Relaxed structures: amorphous SiO2/HfO2 with an oxide layer of 75% Ca and 25% Ta

Each slab has the added oxide between SiO2 below and HfO2 above. Learned potentials melted, quenched and relaxed it. DFT then relaxed only its middle, for up to 12 steps.

A slab (Ca6Hf24O107Si24Ta2), relaxed in r2SCAN:
163
Lattice="10.5 0 0 0 10.5 0 0 0 29" pbc="T T F"
O 8.869 8.301 5.311
O 10.175 5.834 5.432
O 0.759 0.532 5.568
O 0.396 3.266 5.614
O 6.502 7.397 5.558
O 6.655 10.052 5.561
O 6.299 2.237 5.697
O 8.28 4 5.712
O 0.887 8.255 5.873
Si 10.03 7.358 5.999
Si 7.415 8.677 5.955
Si 9.808 4.388 6.107
O 5.803 4.938 6.11
Si 6.811 3.659 6.304
Si 0.844 1.93 6.419
Si 6.358 0.833 6.542
Si 0.954 9.727 6.554
Si 6.037 6.415 6.753
O 2.39 1.992 6.982
O 2.43 9.941 7.222
O 4.859 0.7 7.258
O 7.738 0.859 7.441
O 4.779 7.23 7.395
O 10.222 1.77 7.619
O 9.678 7.114 7.562
O 7.6 8.695 7.598
O 10.159 9.803 7.576
Si 3.263 0.778 7.692
O 9.866 4.404 7.721
O 6.827 3.411 7.9
O 7.197 6.24 7.912
Si 9.21 0.554 8.088
Si 8.287 7.394 8.33
O 2.878 5.903 8.463
O 4.265 3.652 8.719
Si 3.914 7.117 8.738
O 1.556 3.797 9.065
Si 5.817 3.337 9.202
Si 0.005 4.261 9.176
O 3.096 0.867 9.284
Si 2.989 4.512 9.282
O 2.818 8.236 9.274
O 9.267 0.529 9.692
O 4.992 7.008 9.904
O 8.537 7.569 9.91
O 9.719 3.127 9.987
O 10.324 5.623 10.033
O 5.779 1.926 10.057
O 6.31 4.411 10.327
Si 9.956 1.676 10.618
Si 2.532 0.756 10.784
Si 9.85 6.968 10.776
O 0.586 7.985 10.781
Si 2.2 8.246 10.774
O 1.066 1.483 10.941
O 3.115 4.691 10.907
O 2.408 9.751 11.325
Ca 6.448 7.48 11.389
Si 5.297 1.625 11.615
O 3.636 1.535 11.693
O 2.91 7.195 11.789
O 9.099 1.683 11.945
Si 6.136 4.42 11.949
Si 3.438 5.702 12.175
O 9.095 6.816 12.195
O 6.009 0.367 12.307
O 5.11 5.657 12.344
O 5.58 2.999 12.471
O 7.516 4.86 12.601
Ca 1.414 3.312 13.12
O 10.193 4.597 13.098
Si 8.914 5.496 13.223
Si 9.18 1.095 13.439
O 8.697 10.034 13.422
O 2.825 5.112 13.51
O 6.217 8.329 13.483
O 0.173 1.429 13.942
Ta 6.813 10.006 14.014
O 7.899 1.733 14.22
O 8.449 6.036 14.699
O 2.643 0.204 15.242
O 5.686 0.34 15.216
O 2.145 2.959 15.271
Ca 6.252 7.023 15.362
O 2.217 7.668 15.357
Ca 4.247 2 15.645
O 7.463 9.139 15.74
Hf 1.025 1.38 15.817
O 9.588 3.742 15.8
Ca 2.349 5.274 15.833
Hf 8.121 2.454 16.1
O 6.386 3.595 16.127
O 4.684 8.581 16.236
O 9.481 0.794 16.268
Ta 2.812 9.063 16.277
Hf 9.171 5.553 16.578
O 9.882 7.441 16.599
Hf 9.296 9.303 16.889
O 1.014 10.008 16.959
O 7.116 1.103 17.349
O 4.321 5.876 17.276
Hf 5.975 9.869 17.293
O 7.289 6.06 17.356
O 4.216 0.401 17.499
O 0.564 5.406 17.568
O 4.016 3.19 17.659
O 0.947 1.994 17.804
Hf 5.685 4.419 17.8
O 2.494 8.13 18.108
O 8.457 3.371 18.171
O 7.833 9.005 18.23
O 5.551 8.333 18.739
O 10.351 8.923 18.832
Hf 0.703 0.307 18.861
Hf 4.022 7.026 18.906
Hf 0.657 7.071 18.859
Hf 4.237 1.722 19.014
Hf 7.556 1.882 19.134
Ca 0.154 3.648 19.053
Hf 7.38 7.247 19.073
O 5.905 3.1 19.281
O 9.289 6.239 19.45
O 5.811 5.895 19.532
O 5.882 0.573 19.552
O 2.497 0.661 19.615
O 9.363 0.909 19.551
O 2.295 6.03 19.61
O 0.587 1.983 21.193
O 4.091 1.978 21.192
O 7.595 1.982 21.196
O 0.591 7.234 21.205
O 4.093 7.229 21.201
O 7.598 7.231 21.2
O 0.594 4.706 21.4
O 4.09 4.702 21.39
O 7.596 4.705 21.395
O 0.595 9.953 21.392
O 4.096 9.951 21.387
O 7.599 9.954 21.39
Hf 2.345 0.568 21.672
Hf 5.847 0.569 21.675
Hf 9.346 0.573 21.678
Hf 2.344 5.82 21.688
Hf 5.843 5.819 21.681
Hf 9.345 5.823 21.689
Hf 0.592 3.231 22.782
Hf 4.091 3.231 22.778
Hf 7.593 3.233 22.782
Hf 0.596 8.487 22.787
Hf 4.097 8.485 22.782
Hf 7.598 8.485 22.783
O 2.341 1.938 23.143
O 5.842 1.938 23.148
O 9.343 1.94 23.153
O 2.345 4.379 23.215
O 5.84 4.38 23.205
O 9.342 4.382 23.215
O 2.345 7.192 23.159
O 5.848 7.189 23.153
O 9.345 7.193 23.163
O 2.348 9.634 23.206
O 5.846 9.631 23.204
O 9.346 9.636 23.21

A slab (Ca6Hf24O107Si24Ta2), relaxed in r2SCAN:
163
Lattice="10.5 0 0 0 10.5 0 0 0 29" pbc="T T F"
O 4.819 0.511 5.293
O 5.513 8.206 5.445
O 2.461 5.691 5.457
O 10.147 10.12 5.533
O 2.208 0.648 5.621
O 3.628 3.132 5.647
O 5.112 5.533 5.634
O 7.657 6.452 5.598
O 1.726 8.403 5.56
O 7.354 10.024 5.561
O 10.402 6.494 5.827
Si 5.764 9.775 5.889
Si 3.611 1.467 5.97
Si 6.106 6.777 6.037
Si 1.202 9.896 6.04
Si 3.704 4.766 6.06
Si 1.471 6.856 6.095
Si 8.765 9.824 6.378
Si 8.962 6.721 6.569
O 8.879 8.307 6.974
O 5.441 9.821 7.496
O 8.666 0.412 7.568
O 3.866 1.414 7.57
O 6.324 6.992 7.643
O 1.096 9.805 7.644
O 8.414 3.063 7.715
O 3.632 4.993 7.68
O 1.766 6.825 7.704
O 8.94 5.704 7.849
Si 5.03 0.634 8.387
O 6.371 1.542 8.437
Si 7.987 1.631 8.364
Si 3.048 6.274 8.525
Si 8.961 4.293 8.645
O 4.09 7.516 8.723
O 0.192 1.24 9.011
O 0.04 3.918 9.006
Si 5.658 7.314 9.083
Si 0.62 10.124 9.144
Si 0.671 2.612 9.729
O 10.124 9.02 9.676
O 4.442 0.658 9.919
O 8.285 1.449 9.98
O 2.271 2.441 9.99
O 8.109 4.522 9.959
O 2.51 5.965 10.02
O 6.161 8.598 9.969
O 6.022 6.09 10.078
O 1.973 10.303 10.095
Si 2.93 1.023 10.528
Si 6.703 4.774 10.769
O 5.699 3.6 10.857
Ca 9.366 7.253 10.886
O 10.343 2.641 11.137
Si 9.254 1.435 11.329
Si 1.772 6.441 11.411
O 1.407 8.058 11.473
Ca 6.153 1.659 11.558
O 0.391 5.66 11.597
Si 6.036 8.688 11.615
O 10.109 0.1 11.691
O 3.158 1.125 12.13
O 4.562 8.195 12.102
O 7.454 5.154 12.21
Si 0.486 9.222 12.236
O 6.44 10.089 12.202
O 7.164 7.663 12.258
O 8.259 1.757 12.519
O 2.904 6.155 12.584
O 9.749 8.416 12.84
Ca 10.326 3.926 13.126
Si 6.992 6.331 13.225
Si 4.097 7.082 13.196
O 1.485 9.967 13.276
Si 2.075 1.006 13.425
O 1.08 2.208 13.524
O 5.415 6.163 13.517
Ca 8.32 10.101 13.507
O 7.934 6.443 14.505
O 3.585 7.57 14.631
O 0.557 5.496 14.728
O 2.892 0.845 14.822
O 8.167 0.936 15.252
O 9.097 3.85 15.259
Ca 2.691 5.569 15.364
O 3.849 3.768 15.482
Hf 9.466 5.843 15.67
Ca 3.336 9.334 15.854
O 5.009 0.429 16.219
Hf 3.689 2.079 16.213
Ta 8.247 2.437 16.217
O 6.631 3.423 16.368
O 10.323 7.558 16.5
O 9.733 2.417 17.567
O 2.212 2.376 17.68
O 9.9 5.328 17.744
O 1.88 5.581 17.813
O 4.665 5.692 17.84
O 1.918 8.658 17.777
O 4.58 8.839 17.804
O 7.414 1.568 17.891
O 7.224 5.743 17.912
Hf 5.838 0.184 17.984
O 4.814 2.194 17.998
O 7.156 8.99 17.97
Hf 5.854 4.027 18.123
Ta 0.718 7.206 18.082
Hf 0.636 3.717 18.263
Hf 5.858 7.333 18.404
O 9.674 0.165 19.342
O 9.697 7.429 19.267
Hf 8.662 1.845 19.445
Hf 8.529 5.48 19.421
Hf 3.158 9.094 19.424
O 4.445 0.236 19.468
Hf 3.292 2.007 19.464
Hf 3.3 5.577 19.457
Hf 8.46 9.149 19.517
O 9.728 3.729 19.733
O 7.168 3.836 19.725
O 4.381 3.891 19.675
O 4.412 7.303 19.819
O 2.032 0.301 19.913
O 1.868 3.774 19.882
O 1.835 7.226 19.889
O 7.162 0.262 19.977
O 7.197 7.252 19.968
O 3.058 2.023 21.556
O 8.31 2.023 21.574
O 3.053 5.521 21.555
O 8.306 5.527 21.573
O 3.059 9.036 21.557
O 8.314 9.033 21.574
O 0.528 2.023 21.76
O 5.784 2.025 21.766
O 0.525 5.522 21.757
O 5.78 5.527 21.76
O 0.531 9.025 21.762
O 5.785 9.028 21.765
Hf 1.645 0.275 22.042
Hf 1.642 3.773 22.04
Hf 1.64 7.274 22.038
Hf 6.9 0.276 22.059
Hf 6.896 3.776 22.056
Hf 6.895 7.276 22.057
Hf 4.305 2.025 23.147
Hf 4.304 5.524 23.144
Hf 4.308 9.028 23.145
Hf 9.562 2.021 23.157
Hf 9.56 5.521 23.156
Hf 9.564 9.023 23.157
O 3.014 0.28 23.517
O 8.268 0.275 23.535
O 3.011 3.776 23.513
O 8.264 3.774 23.53
O 3.011 7.277 23.507
O 8.265 7.276 23.53
O 0.212 0.272 23.577
O 5.454 0.275 23.579
O 0.207 3.772 23.574
O 5.45 3.778 23.574
O 0.207 7.269 23.572
O 5.45 7.275 23.575

A slab (Ca6Hf24O107Si24Ta2), relaxed in r2SCAN:
163
Lattice="10.5 0 0 0 10.5 0 0 0 29" pbc="T T F"
O 3.666 2.724 5.435
O 3.032 5.545 5.359
O 1.016 7.548 5.393
O 10.329 9.98 5.584
O 8.821 7.913 5.66
O 4.324 0.111 5.82
O 6.169 8.656 5.784
O 1.853 0.997 5.966
O 6.963 6.157 6.023
Si 2.386 6.914 6.04
O 3.54 8.05 6.021
O 9.912 2.078 6.08
Si 3.625 4.202 6.125
Si 10.304 8.427 6.062
Si 3.38 1.358 6.287
Si 7.364 7.682 6.327
Si 0.332 0.782 6.402
Si 4.714 9.126 6.365
O 7.902 3.769 6.512
O 5.187 4.408 6.492
O 10.488 4.592 6.804
Si 9.413 3.357 6.947
Si 6.7 4.818 6.869
O 2.556 3.998 7.348
O 1.871 6.428 7.524
O 10.494 8.426 7.692
Si 1.29 4.928 7.76
O 3.558 1.579 7.894
O 7.48 7.823 7.927
O 0.295 0.471 8.006
O 4.841 9.188 7.966
O 6.325 1.772 8.222
O 9.469 2.91 8.508
O 6.757 5.049 8.481
Si 4.862 1.957 8.782
Si 10.331 9.633 8.781
O 8.702 9.86 8.957
O 4.723 3.605 9.108
O 0.902 4.556 9.294
Si 7.736 8.591 9.285
Si 4.923 9.626 9.521
Ca 7.862 1.343 9.645
Si 5.765 4.687 9.749
Si 10.067 3.785 9.778
O 4.692 0.696 9.909
O 6.465 9.286 9.98
O 0.603 9.396 10.106
O 8.972 4.892 10.184
O 5.136 6.127 10.238
O 8.557 7.618 10.246
O 3.983 8.575 10.313
O 10.276 2.667 10.908
O 6.479 4.044 11.125
Si 8.858 6.262 11.057
Si 4.24 7.185 11.104
O 2.806 6.436 11.324
O 8.698 0.683 11.614
O 10.346 6.482 11.627
O 7.586 6.117 12.037
Ca 10.489 9.195 12.078
Si 9.674 1.781 12.155
O 4.848 7.661 12.545
Si 6.632 4.903 12.586
Ta 1.484 6.081 12.605
O 0.387 0.977 12.974
O 0.683 4.34 13.039
O 5.04 5.033 12.959
O 9.101 2.855 13.258
O 8.95 8.244 13.334
O 1.198 7.616 13.517
Si 10.184 3.713 14.131
O 7.254 4.735 14.077
O 2.695 5.455 14.054
O 6.875 9.709 14.097
Si 4.228 5.038 14.377
Hf 5.172 8.158 14.391
Si 0.432 0.922 14.623
Ta 8.515 8.834 14.923
O 1.861 0.429 15.106
O 0.369 2.523 15.101
O 9.786 4.908 15.139
O 4.766 10.163 15.111
O 9.743 10.405 15.107
O 4.291 3.637 15.165
Si 6.299 0.181 15.287
O 6.523 1.727 15.258
O 6.928 7.499 15.343
O 3.369 8.223 15.345
O 4.788 6.223 15.367
Hf 8.004 5.663 15.746
Ca 0.937 7.015 15.682
O 9.297 7.449 15.953
Hf 3.109 10.161 16.444
Ca 2.41 3.272 16.491
O 7.098 9.982 16.605
Hf 5.577 2.856 16.651
O 7.323 3.971 16.688
O 4.082 1.454 17.056
O 2.087 5.632 17.089
Hf 3.673 7.099 17.095
O 1.961 8.488 17.249
O 4.507 9.08 17.576
O 4.621 4.283 17.764
O 8.674 5.551 17.823
O 1.677 0.426 18.04
O 5.628 6.81 18.037
Hf 6.428 8.656 18.068
O 6.668 2.174 18.404
O 1.531 3.265 18.539
Hf 8.095 3.612 18.556
O 8.276 8.218 18.677
O 9.527 2.147 18.822
Ca 8.403 0.241 19.056
Hf 1.603 5.33 19.098
O 3.199 6.835 19.083
Ca 4.796 0.829 19.23
O 0.438 7.173 19.173
Hf 1.569 8.957 19.155
Hf 4.925 5.414 19.329
Hf 0.875 1.62 19.368
Hf 9.072 6.595 19.438
O 6.441 9.823 19.664
O 6.842 4.709 19.791
O 10.134 4.761 19.825
O 10.452 10.052 19.8
O 3.147 9.832 19.909
O 3.234 4.49 19.951
O 1.468 0.74 21.467
O 4.976 0.742 21.462
O 8.479 0.736 21.471
O 1.465 5.987 21.468
O 4.974 5.987 21.464
O 8.47 5.986 21.467
O 4.977 8.717 21.647
O 1.469 3.462 21.656
O 4.972 3.465 21.657
O 8.469 3.458 21.657
O 1.473 8.715 21.659
O 8.479 8.711 21.659
Hf 3.22 4.583 21.949
Hf 10.218 4.581 21.949
Hf 3.226 9.834 21.945
Hf 6.729 9.834 21.946
Hf 6.723 4.583 21.951
Hf 10.226 9.835 21.957
Hf 1.471 1.998 23.048
Hf 4.973 1.999 23.046
Hf 1.47 7.248 23.048
Hf 8.472 7.247 23.049
Hf 4.973 7.251 23.041
Hf 8.471 1.998 23.052
O 3.227 0.71 23.413
O 6.723 0.711 23.415
O 10.226 0.709 23.428
O 3.221 5.962 23.413
O 6.723 5.961 23.42
O 10.22 5.957 23.42
O 10.22 3.15 23.477
O 3.22 3.151 23.476
O 6.721 3.152 23.481
O 3.226 8.401 23.47
O 6.721 8.402 23.471
O 10.223 8.399 23.484

A slab (Ca6Hf24O107Si24Ta2), relaxed in r2SCAN:
163
Lattice="10.5 0 0 0 10.5 0 0 0 29" pbc="T T F"
O 9.397 2.346 5.263
O 0.727 4.237 5.296
O 8.346 4.826 5.27
O 1.41 1.772 5.732
Si 9.644 3.925 5.665
O 10.32 10.194 5.754
O 3.377 3.662 5.94
O 6.551 6.678 5.876
Si 10.37 1.303 6.049
Si 1.814 3.294 6.143
O 2.364 9.515 6.258
Si 7.235 5.285 6.386
O 6.019 4.172 6.531
O 4.699 8.564 6.482
Si 0.819 9.331 6.708
O 4.219 6.012 6.801
Si 4.443 4.417 6.924
Si 5.361 7.169 6.868
O 0.429 7.787 7.037
O 9.6 4.135 7.252
Si 3.451 9.07 7.386
O 9.992 1.498 7.63
O 1.483 3.366 7.741
O 7.773 5.666 7.896
O 2.749 7.837 8.223
O 0.869 9.965 8.209
O 4.112 3.984 8.449
Si 0.24 4.218 8.37
Si 1.226 7.245 8.385
O 5.928 7.349 8.396
O 4.053 10.207 8.389
O 0.948 5.666 8.482
Si 10.428 0.563 8.884
Si 7.127 6.478 9.12
O 9.015 10.476 9.539
O 0.538 7.931 9.644
O 10.228 3.773 9.814
O 8.254 7.382 9.864
Si 4.663 9.947 9.899
Si 3.726 4.115 10.005
O 6.274 10.239 9.964
O 0.676 1.414 10.076
O 3.926 5.706 10.214
O 4.265 8.41 10.228
O 6.654 5.45 10.293
O 2.245 3.6 10.351
Si 7.777 10.441 10.613
Si 0.803 2.931 10.744
O 3.84 0.304 11.014
Si 3.825 7.078 11.001
O 4.662 3.332 11.089
Si 0.993 8.068 11.158
O 2.212 7.025 11.421
Si 8.57 7.685 11.439
O 7.813 1.292 11.49
O 1.535 9.517 11.513
O 8.044 9.198 11.658
Si 7.068 5.188 11.852
O 10.137 7.59 11.908
O 7.951 3.838 12.037
Si 2.815 10.292 12.188
O 0.524 3.184 12.291
O 7.847 6.539 12.345
O 4.793 7.148 12.285
Si 7.632 2.362 12.698
Si 4.947 3.526 12.684
O 5.796 4.911 12.813
O 2.222 0.867 13.166
O 6.014 2.365 13.166
O 3.657 9.281 13.195
Ca 1.208 5.575 13.383
O 3.638 3.606 13.625
Si 4.134 7.743 13.646
Ca 0.322 1.733 13.965
O 8.455 2.032 14.026
O 2.841 6.869 13.975
O 0.078 7.041 14.581
O 5.004 7.838 14.976
Ca 3.129 0.024 15.206
O 2.111 2.036 15.487
Ta 3.182 3.517 15.562
Ca 6.604 1.997 15.742
O 1.971 4.899 15.744
Ca 7.018 7.583 15.921
O 5.041 3.871 15.989
O 8.818 9.11 16.037
O 5.13 0.34 16.083
Ca 2.844 7.22 16.136
O 1.381 9.121 16.109
Ta 10.254 7.852 16.157
O 8.94 6.449 16.763
O 0.833 6.697 17.544
O 3.204 3.48 17.633
O 6.997 3.554 17.664
O 3.19 0.767 17.836
O 7.056 0.9 17.771
O 10.342 0.852 17.825
O 10.315 3.928 17.752
O 6.617 6.1 17.778
O 3.463 8.768 17.751
O 6.757 8.836 17.77
O 3.504 5.987 17.882
Hf 5.097 10.119 17.938
Hf 5.146 4.654 17.993
Hf 8.517 4.855 18.033
Hf 1.621 4.806 18.086
O 10.316 8.882 18.072
Hf 8.568 9.965 18.13
Hf 1.603 9.95 18.152
Hf 3.294 2.094 19.33
Hf 6.932 2.157 19.341
Hf 10.338 2.195 19.317
O 5.093 3.233 19.397
Hf 3.472 7.407 19.397
Hf 6.764 7.436 19.374
Hf 10.445 7.4 19.423
O 1.597 3.274 19.518
O 8.617 3.288 19.557
O 1.707 8.524 19.637
O 8.523 8.494 19.59
O 5.13 0.757 19.691
O 8.74 5.975 19.685
O 5.112 8.538 19.652
O 1.585 0.748 19.82
O 8.61 0.735 19.811
O 1.559 5.939 19.818
O 5.135 5.951 19.835
O 3.372 1.858 21.458
O 6.872 1.86 21.459
O 10.366 1.862 21.46
O 3.371 7.11 21.47
O 6.872 7.112 21.471
O 10.364 7.113 21.473
O 3.374 4.585 21.662
O 6.875 4.585 21.663
O 10.374 4.587 21.666
O 3.373 9.831 21.656
O 6.874 9.832 21.659
O 10.373 9.834 21.659
Hf 1.623 0.447 21.941
Hf 5.125 0.446 21.941
Hf 8.623 0.45 21.944
Hf 1.623 5.699 21.955
Hf 5.125 5.698 21.955
Hf 8.623 5.703 21.959
Hf 3.374 3.109 23.044
Hf 6.875 3.109 23.047
Hf 10.374 3.111 23.047
Hf 3.373 8.365 23.05
Hf 6.873 8.364 23.053
Hf 10.372 8.366 23.054
O 1.622 1.817 23.412
O 5.123 1.816 23.413
O 8.622 1.817 23.419
O 1.621 7.07 23.425
O 5.122 7.069 23.427
O 8.621 7.07 23.433
O 1.627 4.257 23.478
O 5.124 4.256 23.477
O 8.625 4.258 23.479
O 1.625 9.512 23.472
O 5.122 9.512 23.473
O 8.624 9.513 23.475

A slab (Ca6Hf24O107Si24Ta2), relaxed in r2SCAN:
163
Lattice="10.5 0 0 0 10.5 0 0 0 29" pbc="T T F"
O 9.19 0.723 5.287
O 6.332 1.3 5.266
O 3.861 0.31 5.429
O 1.359 10.039 5.512
O 3.289 8.157 5.693
O 3.444 5.372 5.845
Si 7.74 1.018 6.04
Si 4.929 1.329 6.12
Si 2.856 9.693 6.075
Si 10.483 0.13 6.158
O 4.402 2.863 6.2
Si 3.821 6.833 6.472
O 5.456 6.79 6.489
O 1.947 3.514 6.845
Si 3.469 4.04 6.795
O 7.414 4.981 6.759
O 7.447 10.14 6.822
O 8.003 7.577 6.855
O 0.426 1.409 7.028
O 7.867 2.301 7.027
O 9.841 3.925 6.993
O 9.927 9.384 7.031
Si 6.879 6.454 7.184
Si 0.567 2.962 7.419
Si 8.284 3.799 7.455
Si 8.409 9.022 7.46
O 5.157 0.792 7.653
O 3.045 9.826 7.705
O 3.082 6.84 7.95
O 3.98 4.497 8.3
O 5.314 8.679 8.473
Si 4.472 10.071 8.479
O 6.716 6.516 8.803
O 0.556 2.949 9.037
O 8.104 3.951 9.046
Si 3.455 5.825 9.136
O 8.279 9.181 9.052
Si 5.8 7.575 9.565
O 2.239 5.421 10.049
O 4.245 10.438 10.014
O 4.566 6.608 10.112
Ca 6.471 3.282 10.262
O 2.135 1.451 10.365
Si 0.803 2.36 10.504
Si 8.078 9.036 10.644
O 6.62 8.216 10.822
Si 3.518 0.981 11.046
O 10.076 1.5 11.116
O 9.294 8.164 11.209
O 4.545 2.149 11.414
O 8.004 10.446 11.404
O 1.1 3.588 11.525
Si 1.566 5.123 11.498
O 0.301 6.114 11.631
O 1.448 8.509 11.795
O 6.75 4.749 11.967
Si 0.077 7.657 12.029
O 7.77 2.417 12.104
Si 8.868 1.148 12.164
O 3.082 0.13 12.382
O 2.67 5.432 12.641
Ca 5.167 6.51 12.591
Si 2.584 9.133 12.841
Si 7.653 3.854 12.934
O 3.827 8.204 13.123
O 9.113 4.205 13.505
O 10.171 7.745 13.612
O 9.281 0.86 13.66
Ca 4.858 2.221 13.664
O 4.481 4.789 14.197
O 1.603 9.392 14.185
O 6.751 3.554 14.32
O 1.026 4.244 14.421
O 6.577 6.253 14.429
O 6.188 0.721 14.691
Ta 2.536 5.288 14.655
Si 0.69 8.164 14.83
Si 9.931 4.397 14.925
Si 5.946 4.897 14.967
O 1.777 6.951 15.094
O 3.688 1.211 15.26
Ca 8.17 7.408 15.481
Ca 8.207 1.325 15.564
O 9.647 5.788 15.598
Ca 1.657 0.63 15.798
Ta 4.951 10.314 15.8
O 9.732 3.168 15.987
O 10.255 8.742 16.001
O 6.308 8.882 16.109
O 3.043 4.511 16.255
O 3.304 9.329 16.272
O 5.899 4.653 16.533
O 5.317 0.276 17.578
O 1.342 2.233 17.753
O 8.063 2.309 17.848
O 1.168 10.146 17.847
O 8.335 10.191 17.766
O 8.231 7.644 17.878
O 1.086 4.782 18.005
O 8.27 4.861 17.974
O 1.232 7.598 18.005
O 4.7 2.77 18.076
Hf 2.821 3.646 18.059
Hf 9.905 3.699 18.099
O 4.732 7.933 18.115
Hf 2.839 8.849 18.146
Hf 6.595 8.993 18.145
Hf 6.569 3.713 18.169
Hf 9.998 8.927 18.171
O 3.199 5.24 19.263
Hf 1.258 1.038 19.41
Hf 8.244 1.009 19.43
Hf 4.801 1.226 19.434
Hf 8.24 6.298 19.44
O 3.151 10.46 19.37
O 6.285 5.237 19.45
Hf 1.192 6.225 19.457
Hf 4.732 6.542 19.544
O 6.496 10.427 19.673
O 9.996 10.393 19.674
O 9.999 2.433 19.761
O 9.936 5.168 19.751
O 2.902 2.449 19.903
O 6.523 2.475 19.925
O 6.563 7.72 19.912
O 9.952 7.686 19.863
O 2.934 7.684 19.964
O 1.237 1.309 21.567
O 4.733 1.31 21.568
O 8.236 1.309 21.568
O 1.237 6.56 21.571
O 4.734 6.559 21.572
O 8.233 6.561 21.572
O 1.234 3.831 21.759
O 4.735 3.831 21.764
O 8.235 3.831 21.762
O 1.234 9.081 21.762
O 4.737 9.083 21.761
O 8.234 9.081 21.765
Hf 2.984 2.713 22.052
Hf 6.484 2.714 22.052
Hf 9.985 2.713 22.052
Hf 2.986 7.963 22.055
Hf 6.483 7.962 22.058
Hf 9.985 7.963 22.056
Hf 1.235 0.048 23.148
Hf 4.736 0.048 23.149
Hf 1.235 5.296 23.15
Hf 8.235 0.046 23.151
Hf 4.734 5.297 23.153
Hf 8.235 5.297 23.151
O 2.983 1.337 23.525
O 6.485 1.331 23.519
O 9.984 1.333 23.521
O 2.984 6.588 23.527
O 6.482 6.582 23.527
O 9.985 6.584 23.525
O 2.982 4.146 23.579
O 6.486 4.142 23.581
O 9.985 4.144 23.579
O 2.986 9.397 23.578
O 6.484 9.391 23.586
O 9.985 9.393 23.582

A slab (Ca6Hf24O107Si24Ta2), relaxed in r2SCAN:
163
Lattice="10.5 0 0 0 10.5 0 0 0 29" pbc="T T F"
O 3.067 4.83 5.277
O 4.667 7.1 5.345
O 5.625 4.54 5.397
O 2.52 8.545 5.472
O 5.421 1.825 5.658
O 1.335 2.779 5.687
O 0.708 10.421 5.73
Si 4.436 5.567 5.791
O 0.04 7.7 5.807
O 4.965 9.688 5.79
O 9.241 5.176 5.918
Si 4.02 8.399 6.081
O 3.071 0.876 6.178
O 7.597 3.036 6.156
Si 1.106 8.886 6.19
Si 1.522 1.25 6.292
Si 5.995 3.208 6.262
Si 2.011 4.146 6.319
Si 4.64 0.647 6.423
Si 10.241 6.297 6.585
O 1.077 5.396 6.773
Si 8.636 4.002 6.887
O 4.352 5.691 7.412
O 9.753 3.099 7.628
O 2.792 3.655 7.672
O 3.855 8.33 7.711
O 1.115 1.322 7.837
O 5.402 3.393 7.786
O 1.316 8.785 7.816
O 5.012 0.699 8.008
O 7.817 4.798 8.043
O 9.558 6.74 8.004
Si 4.153 4.334 8.271
Si 10.461 2.067 8.646
Si 2.661 8.774 8.733
Si 8.626 5.834 8.973
Ca 5.475 9.658 9.342
O 9.399 1.206 9.541
O 3.099 10.04 9.561
O 0.706 3.025 9.805
O 3.918 4.438 9.799
O 7.552 6.744 9.752
O 2.599 7.536 9.849
O 9.566 5.124 10.064
Si 10.328 3.938 10.811
Ca 3.528 1.25 10.969
O 5.747 7.863 11.095
Si 9.192 1.299 11.201
O 5.959 5.169 11.229
Si 6.773 6.589 11.181
Si 4.413 4.679 11.306
Si 2.745 7.311 11.446
O 9.205 2.971 11.507
O 5.193 10.356 11.571
O 0.068 0.659 11.8
O 3.486 5.906 11.822
O 7.915 0.735 11.905
O 4.158 3.316 12.061
O 0.607 4.613 12.057
O 1.254 7.183 12.086
Si 5.093 8.903 12.247
O 3.521 8.448 12.295
O 7.728 6.52 12.439
O 2.394 1.205 12.869
Si 0.767 5.969 13.013
Si 0.888 0.817 13.195
Ca 8.436 4.568 13.362
O 5.952 8.774 13.589
Ca 2.63 3.303 13.685
Ca 7.003 0.201 13.827
O 0.267 2.224 13.886
O 9.958 6.326 13.892
O 1.757 5.418 14.175
O 0.658 10.159 14.265
Ca 7.627 7.448 14.464
O 4.436 3.458 14.971
O 6.897 5.119 15.02
O 4.446 6.505 15.05
O 8.507 9.417 14.99
O 9.718 4.148 15.282
Si 10.431 2.72 15.39
O 1.355 7.837 15.592
Ta 5.205 4.875 15.687
O 3.681 9.253 15.689
Hf 0.496 5.787 15.845
Hf 10.254 9.26 15.757
O 1.423 3.122 16.046
Ta 3.146 7.397 16.123
O 5.204 0.992 16.242
O 9.658 1.59 16.218
Si 3.872 0.106 16.499
O 9.587 7.227 16.451
O 2.418 0.856 16.555
O 2.344 5.825 16.752
Si 2.018 2.234 17.308
O 4.867 4.948 17.601
O 10.421 9.993 17.68
O 10.484 5.141 17.82
O 4.133 7.632 17.787
O 7.467 2.488 17.908
O 7.524 0.009 17.985
O 7.331 7.82 17.979
O 3.317 2.769 18.081
O 7.425 5.313 18.137
O 4.186 10.305 18.097
Hf 5.88 1.196 18.233
Hf 9.184 1.292 18.194
Hf 9.012 6.551 18.271
O 0.786 2.267 18.395
Hf 5.794 6.673 18.49
O 1.985 8.028 19.232
Hf 4.032 4.073 19.414
Hf 7.435 3.821 19.489
Hf 0.329 4.055 19.484
Hf 3.696 9.011 19.548
Hf 7.469 9.208 19.537
Hf 0.519 9.31 19.527
O 5.599 2.779 19.557
O 9.197 2.781 19.643
O 9.342 8.034 19.57
O 2.201 4.817 19.911
O 5.612 8.071 19.884
O 5.893 0.108 19.985
O 9.207 0.079 19.977
O 5.628 5.321 20.022
O 9.201 5.28 20.017
O 2.195 10.443 20.031
O 0.447 4.08 21.643
O 3.944 4.078 21.644
O 7.444 4.079 21.642
O 0.446 9.33 21.641
O 3.944 9.329 21.642
O 7.446 9.329 21.64
O 0.447 1.357 21.836
O 3.947 1.356 21.837
O 7.446 1.356 21.835
O 0.447 6.607 21.837
O 3.946 6.605 21.839
O 7.447 6.606 21.835
Hf 2.196 0.243 22.126
Hf 5.695 0.243 22.125
Hf 9.197 0.244 22.124
Hf 2.195 5.492 22.128
Hf 5.696 5.492 22.128
Hf 9.197 5.493 22.127
Hf 0.447 2.828 23.226
Hf 3.946 2.828 23.227
Hf 7.446 2.828 23.226
Hf 0.446 8.08 23.226
Hf 3.947 8.079 23.227
Hf 7.447 8.079 23.223
O 9.196 1.681 23.649
O 2.193 4.123 23.603
O 5.696 4.124 23.602
O 9.196 4.122 23.599
O 5.698 6.934 23.649
O 2.194 9.374 23.6
O 5.697 9.374 23.599
O 9.194 9.373 23.597
O 2.197 1.681 23.65
O 5.696 1.683 23.65
O 2.196 6.932 23.652
O 9.196 6.932 23.651
